Relaxed surfaces of RuAs3Y4 (Pm-3m)

Miller indices refer to the conventional cell with roughly a = 5.7 Å. A slab's termination, or an adsorbate's site, needn't be the most stable one. Unless it was free, the lattice is the bulk crystal's, which may come from another functional.

A (100) slab (6 As, 2 Ru and 8 Y atoms, net moment 1.8 μB), relaxed in r2SCAN with the first 8 atoms held:
16
Lattice="5.8017 0 0 0 5.8017 0 0 0 24.0026" pbc="T T F"
Y 0 0 10.551
As 2.901 0 10.551
As 0 2.901 10.551
Y 2.901 2.901 10.551
Ru 0 0 13.452
Y 2.901 0 13.452
Y 0 2.901 13.452
As 2.901 2.901 13.452
As 2.901 2.901 7.492
Ru 0 0 7.565
Y 2.901 0 7.763
Y 0 2.901 7.763
Y 0 0 16.078
Y 2.901 2.901 16.293
As 2.901 0 16.414
As 0 2.901 16.414

A (310) slab (18 As, 6 Ru and 24 Y atoms, net moment 3.8 μB), relaxed in r2SCAN with the first 20 atoms held:
48
Lattice="5.8017 0 0 0 18.3467 0 0 0 26.308" pbc="T T F"
Y 0 8.256 11.319
As 2.901 8.256 11.319
Y 0 17.429 11.319
As 2.901 17.429 11.319
As 0 5.504 12.237
Y 2.901 5.504 12.237
Ru 0 14.677 12.237
Y 2.901 14.677 12.237
Y 0 2.752 13.154
As 2.901 2.752 13.154
Y 0 11.925 13.154
As 2.901 11.925 13.154
As 0 0 14.071
Y 2.901 0 14.071
Ru 0 9.173 14.071
Y 2.901 9.173 14.071
Y 0 6.421 14.989
As 2.901 6.421 14.989
Y 0 15.595 14.989
As 2.901 15.595 14.989
As 2.901 0.811 7.542
Y 0 0.799 7.977
As 0 16.44 8.54
Y 2.901 16.524 8.643
Ru 0 8.75 8.689
Y 2.901 7.519 8.762
As 2.901 4.801 9.307
As 2.901 13.714 9.421
Y 0 4.36 9.684
Y 0 13.895 9.776
As 0 10.824 9.897
Y 2.901 1.917 10.185
Ru 0 1.889 10.427
Y 2.901 11.107 10.448
Y 2.901 3.687 15.838
As 0 12.784 15.964
Y 2.901 12.789 16.104
Y 0 9.872 16.453
Y 0 0.965 16.721
Ru 0 4.301 16.813
As 2.901 1.071 16.947
As 2.901 9.93 16.975
Y 2.901 7.264 17.592
Y 2.901 16.539 17.616
Ru 0 16.724 17.748
As 0 6.593 17.874
Y 0 14.222 18.42
As 2.901 13.941 18.749

A (211) slab (15 As, 5 Ru and 20 Y atoms, net moment 1.1 μB), relaxed in r2SCAN with the first 12 atoms held:
40
Lattice="8.2049 0 0 0 10.0489 0 0 0 27.1428" pbc="T T F"
As 2.051 3.35 12.387
As 6.154 3.35 12.387
Y 2.051 8.374 12.387
Y 6.154 8.374 12.387
Y 0 1.675 13.571
Y 4.102 1.675 13.571
Ru 0 6.699 13.571
As 4.102 6.699 13.571
As 2.051 0 14.756
As 6.154 0 14.756
Y 2.051 5.024 14.756
Y 6.154 5.024 14.756
As 0.03 2.127 8.144
Y 1.508 4.522 8.058
As 3.986 3.335 8.746
Ru 7.131 4.245 8.82
Y 8.101 8.515 9.06
Y 4.228 8.499 9.266
As 6.248 6.563 9.732
As 2.029 6.795 9.764
Y 6.053 1.783 10.005
Y 2.165 1.637 10.153
Y 4.13 4.991 11.077
As 8.185 0.03 11.245
Ru 4.159 10.015 11.161
Y 0.005 5.12 11.365
Y 0.005 8.279 15.778
As 8.185 3.319 15.898
Ru 4.159 3.384 15.982
Y 4.13 8.408 16.066
Y 2.165 1.713 16.99
Y 6.053 1.566 17.138
As 2.029 6.603 17.378
As 6.248 6.835 17.411
Y 4.228 4.9 17.877
Y 8.101 4.884 18.083
Ru 7.131 9.153 18.323
As 3.986 0.015 18.397
As 0.03 1.222 18.998
Y 1.508 8.877 19.084
